Relaxed point defects in Sr3MoO6 (R-3)

Each is one defect in a periodic cell, named by the atoms that it adds and removes. Nearby atoms may have rearranged, and its site needn't be the most stable one. Unless it was free, the lattice is the bulk crystal's, which may come from another functional.

Zr in place of one Mo atom (Mo5O36Sr18Zr, charge -1, atomic moments summing to 0.8 μB), loosely relaxed in r2SCAN:
60
Lattice="4.909 -8.5026 0 -4.909 -8.5026 0 0 0 -11.4488" pbc="T T T"
Mo -4.906 -8.501 -11.445
O -0.984 -12.618 -10.625
O 1.606 -11.549 -10.624
O -0.617 -9.841 -10.623
O 3.362 -8.285 -10.318
O -3.942 -7.269 -10.317
O 0.589 -1.453 -10.319
Sr 0.934 -7.974 -9.988
Sr -2.459 -5.32 -9.985
Sr 1.536 -3.713 -9.985
Mo 0.003 -11.339 -9.548
Sr -0.931 -14.694 -9.112
Sr 3.376 -10.463 -9.105
Sr -2.436 -8.853 -9.119
O -0.959 -6.901 -8.816
O 1.55 -5.889 -8.813
O -0.582 -4.221 -8.818
O 0.636 -12.821 -8.491
O -1.596 -11.144 -8.487
O 0.968 -10.049 -8.491
Mo 0 -5.669 -7.674
O -0.691 -15.335 -6.816
O 3.806 -9.931 -6.815
O -3.115 -8.747 -6.818
O 0.58 -7.12 -6.557
O -1.547 -5.443 -6.559
O 0.969 -4.436 -6.561
Sr 0.921 -13.603 -6.157
Sr -2.412 -11.009 -6.158
Sr 1.504 -9.41 -6.169
Zr -4.905 -8.502 -5.72
Sr -1.498 -7.594 -5.274
Sr 2.418 -5.994 -5.284
Sr -0.917 -3.4 -5.285
O -0.965 -12.566 -4.88
O 1.551 -11.56 -4.883
O -0.575 -9.883 -4.885
O 3.12 -8.257 -4.624
O -3.8 -7.071 -4.627
O 0.696 -1.669 -4.625
Mo 0.005 -11.334 -3.767
O -0.963 -6.954 -2.952
O 1.601 -5.859 -2.955
O -0.631 -4.183 -2.952
O 0.588 -12.782 -2.623
O -1.545 -11.115 -2.628
O 0.965 -10.103 -2.625
Sr 2.442 -8.151 -2.321
Sr -3.371 -6.541 -2.336
Sr 0.935 -2.31 -2.328
Mo 0.002 -5.665 -1.894
Sr -1.531 -13.291 -1.457
Sr 2.465 -11.682 -1.457
Sr -0.929 -9.028 -1.455
O -0.583 -15.551 -1.122
O 3.948 -9.734 -1.122
O -3.356 -8.718 -1.122
O 0.621 -7.162 -0.819
O -1.601 -5.454 -0.818
O 0.989 -4.386 -0.817

Zr in place of one Mo atom (Mo5O36Sr18Zr), loosely relaxed in r2SCAN:
60
Lattice="4.909 -8.5026 0 -4.909 -8.5026 0 0 0 -11.4488" pbc="T T T"
O -0.978 -12.592 -10.655
O 1.643 -11.54 -10.564
O -0.602 -9.836 -10.568
O 3.323 -8.301 -10.474
O -3.934 -7.288 -10.36
O 0.587 -1.443 -10.313
Sr 1.529 -3.693 -9.985
Sr 0.919 -7.982 -9.921
Sr -2.457 -5.314 -9.923
Mo -0.013 -11.346 -9.525
Sr -0.967 -14.731 -9.267
Sr 3.363 -10.371 -9.163
Sr -2.476 -8.835 -9.042
O -0.958 -6.877 -8.781
O 1.53 -5.85 -8.79
O -0.589 -4.136 -8.715
O 0.561 -12.898 -8.509
O -1.594 -11.148 -8.471
O 1.012 -10.108 -8.428
Mo 0.003 -5.649 -7.644
O 3.782 -8.444 -7.368
O -0.804 -15.529 -6.955
O -3.131 -8.791 -6.742
O -1.589 -5.476 -6.551
O 0.577 -7.116 -6.528
O 0.937 -4.467 -6.462
Sr 0.9 -13.617 -6.211
Sr -2.42 -11.043 -6.133
Sr 1.499 -9.364 -6.133
Zr -4.787 -8.499 -5.514
Sr -1.493 -7.617 -5.275
Sr 2.398 -6.039 -5.208
Sr -0.965 -3.641 -5.081
O 1.561 -11.577 -4.987
O -0.938 -12.626 -4.907
O -0.558 -9.904 -4.906
O 0.534 -1.804 -4.712
O 3.147 -8.327 -4.629
O -3.815 -7.028 -4.595
Mo 0.029 -11.364 -3.798
O -0.939 -6.979 -2.921
O 1.602 -5.893 -2.919
O -0.659 -4.222 -2.851
O 0.631 -12.79 -2.66
O -1.534 -11.149 -2.692
O 0.984 -10.146 -2.659
Sr 0.939 -2.373 -2.368
Sr 2.467 -8.197 -2.326
Sr -3.314 -6.528 -2.304
Mo 0.018 -5.729 -1.8
Sr -1.503 -13.313 -1.492
Sr 2.462 -11.701 -1.405
Sr -0.907 -9.089 -1.446
O -0.538 -15.564 -1.172
O 3.994 -9.787 -1.162
O -3.339 -8.766 -1.184
O 0.626 -7.216 -0.773
O 1.029 -4.424 -0.794
O -1.57 -5.496 -0.739
Mo -4.873 -8.524 -0.058

Zr in place of one Mo atom (Mo5O36Sr18Zr, charge +2), loosely relaxed in r2SCAN:
60
Lattice="4.909 -8.5026 0 -4.909 -8.5026 0 0 0 -11.4488" pbc="T T T"
O -0.981 -12.563 -10.673
O 1.634 -11.546 -10.563
O -0.602 -9.828 -10.563
O 3.343 -8.31 -10.441
O -3.919 -7.293 -10.359
O 0.599 -1.441 -10.313
Sr 1.526 -3.693 -9.983
Sr 0.935 -7.985 -9.913
Sr -2.447 -5.323 -9.92
Mo -0.015 -11.331 -9.531
Sr -0.968 -14.684 -9.344
Sr 3.374 -10.406 -9.168
Sr -2.464 -8.829 -9.047
O -0.947 -6.883 -8.767
O 1.545 -5.853 -8.764
O -0.58 -4.157 -8.715
O 0.556 -12.899 -8.525
O -1.588 -11.146 -8.469
O 1.013 -10.115 -8.438
Mo 0.01 -5.652 -7.639
O 3.759 -8.515 -7.352
O 4.107 -7.14 -7.04
O -3.157 -8.791 -6.734
O 0.58 -7.11 -6.514
O -1.585 -5.479 -6.545
O 0.927 -4.458 -6.45
Sr 0.912 -13.593 -6.228
Sr 1.469 -9.372 -6.153
Sr -2.41 -11.06 -6.14
Zr -4.789 -8.502 -5.475
Sr -1.476 -7.607 -5.246
Sr 2.379 -6.01 -5.202
Sr -0.973 -3.645 -5.074
O 1.56 -11.57 -4.992
O -0.933 -12.625 -4.918
O -0.562 -9.905 -4.921
O 0.535 -1.796 -4.701
O 3.147 -8.291 -4.649
O -3.824 -7.017 -4.606
Mo 0.034 -11.358 -3.798
O -0.946 -6.974 -2.907
O 1.586 -5.888 -2.921
O -0.666 -4.22 -2.83
O 0.627 -12.779 -2.672
O -1.535 -11.14 -2.714
O 0.985 -10.136 -2.675
Sr 2.468 -8.194 -2.313
Sr -3.328 -6.515 -2.303
Sr 0.943 -2.387 -2.35
Mo 0.016 -5.73 -1.785
Sr -1.501 -13.304 -1.5
Sr 2.447 -11.691 -1.398
Sr -0.907 -9.088 -1.448
O -3.343 -8.764 -1.194
O -0.547 -15.56 -1.134
O 3.989 -9.777 -1.146
O 0.628 -7.211 -0.767
O 1.028 -4.437 -0.789
O -1.577 -5.491 -0.742
Mo -4.843 -8.532 -0.055

Zr in place of one Mo atom (Mo5O36Sr18Zr, charge +1, atomic moments summing to 0.9 μB), loosely relaxed in r2SCAN:
60
Lattice="4.909 -8.5026 0 -4.909 -8.5026 0 0 0 -11.4488" pbc="T T T"
O -0.985 -12.574 -10.667
O 1.63 -11.554 -10.576
O -0.598 -9.831 -10.568
O 3.333 -8.304 -10.448
O -3.93 -7.29 -10.357
O 0.592 -1.446 -10.315
Sr 1.525 -3.693 -9.974
Sr 0.927 -7.981 -9.922
Sr -2.456 -5.323 -9.922
Mo -0.015 -11.342 -9.535
Sr -0.971 -14.688 -9.343
Sr 3.355 -10.417 -9.215
Sr -2.46 -8.838 -9.072
O -0.952 -6.882 -8.766
O 1.546 -5.855 -8.763
O -0.588 -4.155 -8.714
O 0.55 -12.901 -8.513
O -1.591 -11.139 -8.472
O 1.026 -10.112 -8.439
Mo 0.004 -5.652 -7.637
O 3.773 -8.467 -7.369
O -0.783 -15.623 -7.014
O -3.184 -8.77 -6.752
O 0.585 -7.114 -6.514
O -1.583 -5.481 -6.534
O 0.933 -4.453 -6.458
Sr 0.924 -13.581 -6.214
Sr -2.406 -11.051 -6.147
Sr 1.448 -9.38 -6.146
Zr -4.784 -8.51 -5.441
Sr -1.471 -7.604 -5.247
Sr 2.361 -6.003 -5.183
Sr -0.961 -3.644 -5.073
O 1.564 -11.568 -4.99
O -0.936 -12.627 -4.925
O -0.573 -9.903 -4.919
O 3.139 -8.298 -4.668
O 0.557 -1.799 -4.686
O -3.816 -7.027 -4.586
Mo 0.029 -11.362 -3.795
O -0.944 -6.977 -2.911
O 1.602 -5.891 -2.915
O -0.651 -4.222 -2.841
O 0.629 -12.788 -2.675
O -1.531 -11.146 -2.703
O 0.986 -10.141 -2.679
Sr 2.461 -8.19 -2.32
Sr -3.315 -6.52 -2.279
Sr 0.948 -2.385 -2.331
Mo 0.017 -5.726 -1.788
Sr -1.503 -13.309 -1.499
Sr 2.458 -11.7 -1.411
Sr -0.905 -9.089 -1.447
O -0.547 -15.562 -1.155
O 3.986 -9.78 -1.156
O -3.339 -8.763 -1.178
O 0.633 -7.217 -0.774
O 1.031 -4.431 -0.783
O -1.569 -5.494 -0.735
Mo -4.866 -8.528 -0.055

Zr in place of one Mo atom (Mo15O96Sr48Zr, charge -2), relaxed in r2SCAN:
160
Lattice="9.818 5.6684 7.6325 -9.818 5.6684 7.6325 0 -11.3368 7.6325" pbc="T T T"
Mo 0 0.001 0.003
O -1.103 -1.447 4.622
O 1.804 -0.23 4.622
O -0.703 1.68 4.623
O 0.981 -4.459 4.902
O -4.354 1.381 4.903
O 3.372 3.079 4.904
Sr 2.453 -2.456 5.304
Sr -3.356 -0.895 5.304
Sr 0.901 3.355 5.305
Zr 0 0.001 5.73
Sr -0.902 -3.354 6.151
Sr 3.356 0.897 6.152
Sr -2.455 2.459 6.153
O -3.373 -3.077 6.552
O 4.352 -1.379 6.553
O -0.982 4.461 6.554
O 0.701 -1.677 6.836
O -1.805 0.232 6.836
O 1.102 1.448 6.836
Mo -4.912 -2.837 7.65
Mo 4.914 -2.832 7.651
Mo -0.004 5.674 7.652
O -0.994 -6.943 8.469
O 1.608 -5.871 8.46
O -0.636 -4.182 8.502
O -5.89 1.544 8.46
O 3.939 1.542 8.503
O -3.304 2.642 8.503
O 6.508 2.612 8.468
O -5.516 4.332 8.468
O 4.28 4.33 8.459
O 0.963 -10.097 8.738
O -9.227 4.214 8.737
O 8.263 5.884 8.737
O -4.336 -4.3 8.789
O 3.386 -2.621 8.798
O -3.965 -1.618 8.795
O 5.893 -1.602 8.79
O 0.578 4.245 8.798
O -1.558 5.907 8.791
Sr 2.453 -8.146 9.107
Sr -3.383 -6.551 9.106
Sr 0.933 -2.295 9.083
Sr -2.455 0.341 9.083
Sr 7.365 0.347 9.106
Sr -8.282 1.95 9.107
Sr 1.521 1.957 9.083
Sr -3.983 6.206 9.106
Sr 5.828 6.198 9.106
Mo -0.001 -5.668 9.544
Mo -4.91 2.836 9.544
Mo 4.909 2.835 9.543
Sr -0.933 -9.042 10.008
Sr 3.383 -4.784 9.981
Sr -2.454 -3.19 9.98
Sr -5.836 -0.536 9.981
Sr 3.99 -0.527 9.981
Sr -1.537 3.721 9.981
Sr 8.298 3.714 10.007
Sr -7.365 5.33 10.008
Sr 2.453 5.323 9.982
O -3.385 -8.714 10.291
O 4.335 -7.035 10.298
O -0.965 -1.238 10.35
O -8.261 -0.236 10.297
O 1.555 -0.214 10.35
O 9.238 1.426 10.291
O -5.854 7.287 10.293
O 3.925 7.273 10.297
O -0.592 1.456 10.35
O 0.635 -7.154 10.586
O -1.609 -5.465 10.628
O 0.994 -4.393 10.618
O -4.304 1.337 10.62
O 5.538 1.341 10.628
O -6.515 3.028 10.585
O 3.309 3.059 10.62
O -3.93 4.127 10.628
O 5.879 4.129 10.585
Mo -0.001 0.001 11.451
O -5.9 -4.115 12.295
O 3.918 -4.114 12.293
O -3.305 -3.056 12.293
O 6.514 -3.05 12.296
O -5.523 -1.335 12.293
O 4.299 -1.332 12.293
O -0.995 4.391 12.293
O 1.604 5.452 12.293
O -0.616 7.168 12.296
O -3.964 -7.259 12.555
O 5.883 -7.256 12.572
O -9.226 -1.466 12.571
O 0.587 -1.452 12.601
O -1.553 0.219 12.601
O 8.267 0.197 12.554
O 0.964 1.237 12.601
O -4.303 7.062 12.554
O 3.342 8.723 12.571
Sr -2.448 -5.329 12.925
Sr 7.369 -5.321 12.92
Sr -8.294 -3.72 12.92
Sr 1.516 -3.718 12.917
Sr -3.98 0.547 12.917
Sr 5.84 0.547 12.925
Sr 2.462 3.175 12.916
Sr -3.393 4.786 12.925
Sr 0.924 9.044 12.92
Mo -4.91 -2.834 13.36
Mo 4.909 -2.833 13.359
Mo 0 5.67 13.36
Sr -5.839 -6.214 13.804
Sr 3.978 -6.213 13.796
Sr -1.525 -1.946 13.798
Sr 8.301 -1.948 13.804
Sr -7.371 -0.338 13.796
Sr 2.449 -0.346 13.798
Sr -0.924 2.296 13.798
Sr 3.391 6.554 13.796
Sr -2.463 8.164 13.804
O -8.266 -5.885 14.119
O -0.593 -4.2 14.149
O 9.23 -4.215 14.119
O 3.934 1.59 14.148
O -3.343 2.615 14.148
O -0.965 10.102 14.119
O 1.55 -5.864 14.167
O -5.856 1.592 14.167
O 4.303 4.277 14.166
O -4.297 -4.332 14.427
O 5.519 -4.334 14.426
O -6.514 -2.612 14.426
O 3.303 -2.617 14.424
O -3.919 -1.552 14.424
O 5.9 -1.553 14.427
O 0.615 4.171 14.423
O -1.605 5.888 14.427
O 0.994 6.949 14.426
O -0.985 -1.281 16.107
O 1.602 -0.21 16.107
O -0.619 1.494 16.107
O 0.957 -4.412 16.418
O -4.301 1.378 16.416
O 3.343 3.037 16.416
Sr 2.452 -2.485 16.728
Sr -3.38 -0.88 16.728
Sr 0.926 3.368 16.728
Mo 0 0.001 17.175
Sr -0.927 -3.365 17.624
Sr 3.378 0.882 17.623
Sr -2.453 2.486 17.623
O -3.344 -3.036 17.936
O 4.301 -1.376 17.936
O -0.958 4.415 17.935
O 0.619 -1.492 18.244
O -1.603 0.211 18.244
O 0.984 1.284 18.244
Mo -4.907 -2.83 19.071
Mo 4.904 -2.835 19.07
Mo 0.002 5.665 19.069

Mn in place of one Mo atom (MnMo5O36Sr18, charge +1, atomic moments summing to 3.6 μB), loosely relaxed in r2SCAN:
60
Lattice="4.909 -8.5026 0 -4.909 -8.5026 0 0 0 -11.4488" pbc="T T T"
O -1.009 -12.639 -10.574
O 1.573 -11.562 -10.619
O -0.64 -9.847 -10.593
O 3.347 -8.263 -10.327
O -3.964 -7.263 -10.292
O 0.589 -1.436 -10.325
Sr 0.91 -7.96 -9.975
Sr -2.469 -5.314 -9.989
Sr 1.526 -3.701 -9.968
Mo -0.013 -11.343 -9.537
Sr 3.369 -10.459 -9.162
Sr -0.95 -14.729 -9.059
Sr -2.464 -8.841 -9.086
O 1.541 -5.87 -8.763
O -0.602 -4.207 -8.767
O -0.982 -6.889 -8.742
O 0.59 -12.857 -8.463
O -1.612 -11.097 -8.452
O 1.005 -10.072 -8.487
Mo -0.008 -5.646 -7.643
O 4.025 -9.798 -6.81
O -3.324 -8.578 -6.686
O 4.104 -7.154 -6.619
O 0.615 -7.092 -6.514
O -1.532 -5.436 -6.474
O 0.96 -4.385 -6.517
Sr 0.936 -13.652 -6.182
Sr -2.428 -10.952 -6.165
Sr 1.535 -9.378 -6.224
Mn -0.048 -0.178 -5.735
Sr -1.405 -7.594 -5.25
Sr -0.927 -3.384 -5.267
Sr 2.37 -5.926 -5.221
O -0.959 -12.559 -4.994
O 1.564 -11.563 -4.985
O -0.549 -9.88 -4.977
O -3.858 -7.341 -4.854
O 3.314 -8.261 -4.743
O 0.551 -1.418 -4.61
Mo 0.015 -11.338 -3.845
O -0.98 -6.958 -2.962
O -0.595 -4.171 -2.971
O 1.613 -5.882 -2.942
O 0.595 -12.815 -2.741
O -1.542 -11.122 -2.727
O 0.983 -10.115 -2.715
Sr -3.37 -6.579 -2.394
Sr 2.457 -8.14 -2.339
Sr 0.929 -2.301 -2.293
Mo -0.001 -5.669 -1.874
Sr -1.508 -13.275 -1.452
Sr 2.443 -11.702 -1.473
Sr -0.918 -9.062 -1.463
O -0.565 -15.546 -1.156
O 3.932 -9.727 -1.115
O -3.352 -8.704 -1.122
O -1.623 -5.474 -0.852
O 0.618 -7.179 -0.836
O 0.976 -4.394 -0.817
Mo -0.002 -16.984 0

Mn in place of one Mo atom (MnMo5O36Sr18, charge -1, atomic moments summing to 3.7 μB), loosely relaxed in r2SCAN:
60
Lattice="4.909 -8.5026 0 -4.909 -8.5026 0 0 0 -11.4488" pbc="T T T"
O -1.003 -12.59 -10.613
O 1.603 -11.573 -10.611
O -0.592 -9.83 -10.608
O 3.357 -8.283 -10.339
O -3.937 -7.266 -10.339
O 0.589 -1.472 -10.349
Sr 0.946 -7.964 -9.988
Sr -2.464 -5.343 -9.987
Sr 1.516 -3.692 -9.992
Mo 0.004 -11.335 -9.535
Sr -0.91 -14.723 -9.171
Sr 3.421 -10.431 -9.161
Sr -2.509 -8.861 -9.164
O -0.961 -6.911 -8.756
O 1.551 -5.884 -8.759
O -0.591 -4.226 -8.758
O 0.612 -12.839 -8.477
O -1.596 -11.112 -8.471
O 1.011 -10.06 -8.479
Mo 0.001 -5.673 -7.643
O -0.62 -15.512 -6.799
O 3.927 -9.79 -6.794
O -3.302 -8.715 -6.792
O 0.586 -7.128 -6.498
O -1.552 -5.451 -6.498
O 0.968 -4.438 -6.5
Sr 0.916 -13.637 -6.17
Sr -2.45 -10.983 -6.167
Sr 1.538 -9.397 -6.17
Mo 0.002 -0.002 -5.723
Sr -1.535 -7.613 -5.278
Sr 2.454 -6.026 -5.281
Sr -0.915 -3.371 -5.277
O -0.966 -12.571 -4.946
O 1.555 -11.558 -4.949
O -0.583 -9.881 -4.949
O 3.305 -8.294 -4.654
O -3.924 -7.219 -4.653
O 0.624 -1.498 -4.648
Mo 0.002 -11.336 -3.804
O -1.008 -6.949 -2.968
O 1.598 -5.898 -2.977
O -0.61 -4.171 -2.971
O 0.594 -12.783 -2.689
O -1.548 -11.125 -2.688
O 0.964 -10.099 -2.691
Sr 2.512 -8.149 -2.284
Sr -3.419 -6.58 -2.284
Sr 0.913 -2.287 -2.277
Mo -0.001 -5.675 -1.913
Sr -1.513 -13.317 -1.456
Sr 2.467 -11.667 -1.459
Sr -0.943 -9.045 -1.459
O -0.587 -15.537 -1.1
O 3.94 -9.744 -1.109
O -3.353 -8.728 -1.109
O 0.595 -7.18 -0.84
O -1.6 -5.437 -0.837
O 1.006 -4.419 -0.835
Mn 0.001 -0.003 0.001

Mn in place of one Mo atom (MnMo5O36Sr18, charge -3), loosely relaxed in r2SCAN:
60
Lattice="4.909 -8.5026 0 -4.909 -8.5026 0 0 0 -11.4488" pbc="T T T"
Mn -0.008 -0.016 -11.44
O -1.019 -12.601 -10.611
O 1.59 -11.595 -10.606
O -0.589 -9.841 -10.613
O 3.297 -8.288 -10.344
O -3.921 -7.232 -10.332
O 0.584 -1.509 -10.335
Sr 0.95 -7.981 -9.981
Sr -2.481 -5.359 -9.974
Sr 1.504 -3.696 -9.982
Mo -0.009 -11.347 -9.529
Sr -0.897 -14.796 -9.224
Sr 3.419 -10.392 -9.217
Sr -2.55 -8.848 -9.235
O -0.963 -6.923 -8.734
O 1.547 -5.887 -8.742
O -0.597 -4.221 -8.735
O 0.593 -12.857 -8.463
O -1.62 -11.112 -8.468
O 0.99 -10.073 -8.46
Mo -0.006 -5.679 -7.636
O -0.636 -15.521 -6.794
O 3.919 -9.804 -6.793
O -3.309 -8.716 -6.798
O 0.581 -7.14 -6.465
O -1.57 -5.456 -6.471
O 0.965 -4.44 -6.466
Sr 0.905 -13.649 -6.174
Sr -2.457 -10.986 -6.17
Sr 1.533 -9.405 -6.164
Mo 4.902 -8.512 -5.718
Sr -1.548 -7.621 -5.269
Sr 2.446 -6.038 -5.265
Sr -0.919 -3.378 -5.266
O -0.976 -12.587 -4.969
O 1.555 -11.571 -4.966
O -0.593 -9.883 -4.97
O 3.295 -8.307 -4.638
O -3.937 -7.226 -4.639
O 0.624 -1.509 -4.646
Mo -0.005 -11.348 -3.798
O -1.009 -6.952 -2.973
O 1.601 -5.91 -2.97
O -0.611 -4.168 -2.971
O 0.585 -12.802 -2.7
O -1.56 -11.136 -2.697
O 0.952 -10.102 -2.703
Sr 2.54 -8.174 -2.201
Sr -3.435 -6.633 -2.207
Sr 0.885 -2.226 -2.223
Mo -0.007 -5.678 -1.907
Sr -1.52 -13.326 -1.456
Sr 2.467 -11.664 -1.457
Sr -0.962 -9.045 -1.456
O -0.604 -15.507 -1.102
O 3.911 -9.793 -1.109
O -3.308 -8.742 -1.092
O 0.575 -7.182 -0.822
O -1.605 -5.429 -0.826
O 1.004 -4.42 -0.827

Mn in place of one Mo atom (MnMo5O36Sr18, atomic moments summing to 2.8 μB), loosely relaxed in r2SCAN:
60
Lattice="4.909 -8.5026 0 -4.909 -8.5026 0 0 0 -11.4488" pbc="T T T"
O -0.994 -12.631 -10.593
O 1.6 -11.543 -10.615
O -0.63 -9.84 -10.616
O 3.366 -8.272 -10.302
O -3.945 -7.263 -10.323
O 0.589 -1.454 -10.348
Sr 0.922 -7.96 -10.003
Sr -2.436 -5.316 -9.992
Sr 1.536 -3.73 -9.977
Mo 0.001 -11.321 -9.552
Sr -0.897 -14.713 -9.061
Sr 3.408 -10.444 -9.064
Sr -2.489 -8.844 -9.086
O -0.567 -4.229 -8.767
O -0.963 -6.916 -8.748
O 1.572 -5.909 -8.745
O 0.628 -12.83 -8.49
O -1.601 -11.105 -8.464
O 0.993 -10.05 -8.487
Mo 0.013 -5.676 -7.622
O 3.935 -9.844 -6.769
O -3.409 -8.724 -6.776
O -0.513 -15.499 -6.686
O 0.579 -7.123 -6.484
O -1.544 -5.438 -6.506
O 0.981 -4.447 -6.502
Sr 0.951 -13.531 -6.202
Sr -2.493 -10.967 -6.158
Sr 1.547 -9.391 -6.181
Mn -0.012 -0.167 -5.691
Sr -1.58 -7.611 -5.31
Sr 2.489 -6.015 -5.275
Sr -0.915 -3.368 -5.275
O -0.973 -12.534 -4.963
O -0.599 -9.863 -4.951
O 1.555 -11.528 -4.919
O -4.053 -7.151 -4.762
O 3.352 -8.317 -4.727
O 0.633 -1.488 -4.636
Mo -0.021 -11.311 -3.82
O -1.024 -6.934 -3.004
O 1.591 -5.883 -2.989
O -0.622 -4.154 -2.968
O 0.559 -12.778 -2.692
O -1.565 -11.103 -2.684
O 0.95 -10.078 -2.691
Sr 2.469 -8.15 -2.389
Sr -3.425 -6.549 -2.406
Sr 0.907 -2.29 -2.337
Mo -0.02 -5.667 -1.924
Sr -1.544 -13.273 -1.454
Sr 2.429 -11.68 -1.477
Sr -0.945 -9.017 -1.476
O -3.38 -8.696 -1.151
O -0.603 -15.54 -1.136
O 3.921 -9.719 -1.13
O 0.606 -7.17 -0.868
O -1.63 -5.462 -0.863
O 0.969 -4.395 -0.838
Mo 4.898 -8.489 -0.005

Mn in place of one Mo atom (MnMo15O96Sr48, charge -2, atomic moments summing to 2.9 μB), relaxed in r2SCAN:
160
Lattice="9.818 5.6684 7.6325 -9.818 5.6684 7.6325 0 -11.3368 7.6325" pbc="T T T"
Mn 0 0 0.001
Mo 0 -5.668 3.816
Mo -4.909 2.834 3.816
Mo 4.909 2.834 3.816
O -0.982 -1.283 4.634
O 1.603 -0.209 4.634
O -0.621 1.493 4.635
O 0.975 -4.42 4.936
O -4.316 1.365 4.937
O 3.341 3.055 4.937
Sr 2.463 -2.468 5.256
Sr -3.369 -0.898 5.256
Sr 0.907 3.367 5.255
Mo 0 0.001 5.68
Sr -0.915 -3.368 6.15
Sr 3.374 0.892 6.149
Sr -2.46 2.477 6.149
O -3.355 -3.055 6.507
O 4.323 -1.378 6.507
O -0.968 4.433 6.507
O 0.626 -1.495 6.774
O -1.608 0.206 6.774
O 0.982 1.29 6.774
Mo -4.909 -2.834 7.633
Mo 4.909 -2.834 7.632
Mo 0 5.668 7.632
O -1.001 -6.905 8.465
O 1.599 -5.872 8.463
O -0.622 -4.142 8.474
O 3.899 1.533 8.474
O -5.884 1.551 8.463
O -3.276 2.609 8.474
O 6.481 2.585 8.464
O -5.479 4.32 8.465
O 4.286 4.321 8.464
O 0.994 -10.07 8.743
O -9.219 4.173 8.742
O 8.224 5.896 8.743
O -4.329 -4.287 8.766
O 3.357 -2.621 8.759
O -3.948 -1.597 8.759
O 5.877 -1.605 8.766
O 0.591 4.217 8.759
O -1.548 5.893 8.766
Sr 2.432 -8.193 9.087
Sr -3.383 -6.56 9.112
Sr 0.924 -2.289 9.083
Sr -2.444 0.344 9.084
Sr 7.373 0.35 9.112
Sr 1.521 1.944 9.083
Sr -8.31 1.989 9.086
Sr -3.989 6.209 9.112
Sr 5.879 6.202 9.086
Mo -0.006 -5.664 9.535
Mo -4.902 2.838 9.535
Mo 4.908 2.827 9.535
Sr -0.893 -9.113 9.858
Sr 8.338 3.784 9.858
Sr -7.446 5.331 9.857
Sr 3.374 -4.794 9.978
Sr -2.461 -3.175 9.988
Sr -5.84 -0.525 9.978
Sr 3.98 -0.543 9.988
Sr -1.52 3.719 9.988
Sr 2.465 5.321 9.978
O -3.366 -8.712 10.323
O 4.321 -7.053 10.314
O -0.964 -1.234 10.321
O -8.269 -0.216 10.314
O 1.55 -0.218 10.32
O 9.228 1.442 10.322
O -0.586 1.452 10.32
O -5.862 7.271 10.323
O 3.948 7.269 10.314
O 0.609 -7.14 10.598
O -1.61 -5.431 10.613
O 0.991 -4.362 10.597
O -4.273 1.323 10.596
O 5.509 1.321 10.613
O -6.487 3.043 10.598
O 3.282 3.04 10.597
O -3.898 4.11 10.613
O 5.878 4.097 10.598
Mo 0 0 11.449
O -5.878 -4.097 12.299
O 3.898 -4.11 12.284
O -3.282 -3.04 12.301
O 6.487 -3.043 12.299
O -5.509 -1.321 12.285
O 4.273 -1.322 12.301
O -0.991 4.363 12.301
O 1.61 5.431 12.284
O -0.609 7.14 12.3
O -3.948 -7.269 12.583
O 5.862 -7.271 12.575
O 0.586 -1.452 12.577
O -9.228 -1.441 12.575
O -1.55 0.218 12.577
O 8.269 0.216 12.583
O 0.964 1.234 12.577
O -4.321 7.053 12.583
O 3.366 8.712 12.575
Sr -2.465 -5.321 12.92
Sr 1.521 -3.719 12.909
Sr -3.98 0.543 12.909
Sr 5.84 0.526 12.919
Sr 2.461 3.175 12.91
Sr -3.374 4.795 12.919
Sr 7.446 -5.33 13.041
Sr -8.339 -3.784 13.04
Sr 0.893 9.114 13.039
Mo -4.908 -2.827 13.362
Mo 4.902 -2.837 13.362
Mo 0.006 5.664 13.362
Sr -5.879 -6.202 13.811
Sr 3.989 -6.209 13.786
Sr 8.31 -1.989 13.811
Sr -1.521 -1.944 13.815
Sr -7.373 -0.35 13.785
Sr 2.444 -0.343 13.814
Sr -0.924 2.289 13.814
Sr 3.382 6.56 13.785
Sr -2.432 8.193 13.811
O 1.548 -5.893 14.131
O -0.591 -4.217 14.139
O -5.877 1.606 14.131
O 3.948 1.597 14.138
O -3.357 2.621 14.138
O 4.329 4.287 14.132
O -8.223 -5.896 14.155
O 9.218 -4.172 14.156
O -0.994 10.071 14.155
O -4.286 -4.321 14.434
O 5.479 -4.32 14.433
O -6.481 -2.585 14.433
O 3.276 -2.609 14.424
O 5.884 -1.551 14.434
O -3.899 -1.533 14.424
O 0.622 4.142 14.424
O -1.599 5.873 14.434
O 1.001 6.906 14.433
O -0.982 -1.29 16.123
O 1.608 -0.206 16.123
O -0.626 1.496 16.124
O 0.968 -4.433 16.39
O -4.323 1.378 16.39
O 3.355 3.055 16.391
Sr 2.46 -2.476 16.749
Sr -3.373 -0.892 16.748
Sr 0.915 3.368 16.748
Mo 0 0 17.218
Sr -0.907 -3.367 17.642
Sr 3.368 0.898 17.642
Sr -2.463 2.468 17.641
O -3.341 -3.055 17.961
O 4.316 -1.365 17.961
O -0.976 4.42 17.962
O 0.621 -1.493 18.263
O -1.603 0.209 18.264
O 0.982 1.283 18.264
